Relaxed crystal structures

Fe3Pt (Pm-3m), relaxed in PBE:
{"group": "Pm-3m", "cell": {"a": 3.737}, "sites": [["Fe", "3c", 0, 0.5, 0.5], ["Pt", "1a", 0, 0, 0]]}

Co3Pt (Pm-3m), relaxed in PBE:
{"group": "Pm-3m", "cell": {"a": 3.663}, "sites": [["Co", "3c", 0, 0.5, 0.5], ["Pt", "1a", 0, 0, 0]]}

TiCo3 (Pm-3m), relaxed in PBE:
{"group": "Pm-3m", "cell": {"a": 3.605}, "sites": [["Co", "3c", 0, 0.5, 0.5], ["Ti", "1a", 0, 0, 0]]}

ScCo3 (Pm-3m), relaxed in PBE:
{"group": "Pm-3m", "cell": {"a": 3.72}, "sites": [["Co", "3c", 0, 0.5, 0.5], ["Sc", "1a", 0, 0, 0]]}

Mn3Ge (Pm-3m), relaxed in PBE:
{"group": "Pm-3m", "cell": {"a": 3.701}, "sites": [["Mn", "3c", 0, 0.5, 0.5], ["Ge", "1a", 0, 0, 0]]}

MnPt3 (Pm-3m), relaxed in PBE:
{"group": "Pm-3m", "cell": {"a": 3.927}, "sites": [["Pt", "3c", 0, 0.5, 0.5], ["Mn", "1a", 0, 0, 0]]}

VPd3 (Pm-3m), relaxed in PBE:
{"group": "Pm-3m", "cell": {"a": 3.901}, "sites": [["Pd", "3c", 0, 0.5, 0.5], ["V", "1a", 0, 0, 0]]}

HfCo3 (Pm-3m), relaxed in PBE:
{"group": "Pm-3m", "cell": {"a": 3.729}, "sites": [["Co", "3c", 0, 0.5, 0.5], ["Hf", "1a", 0, 0, 0]]}

CoPd3 (Pm-3m), relaxed in PBE:
{"group": "Pm-3m", "cell": {"a": 3.865}, "sites": [["Pd", "3c", 0, 0.5, 0.5], ["Co", "1a", 0, 0, 0]]}

CoNi3 (Pm-3m), relaxed in PBE:
{"group": "Pm-3m", "cell": {"a": 3.52}, "sites": [["Ni", "3c", 0, 0.5, 0.5], ["Co", "1a", 0, 0, 0]]}
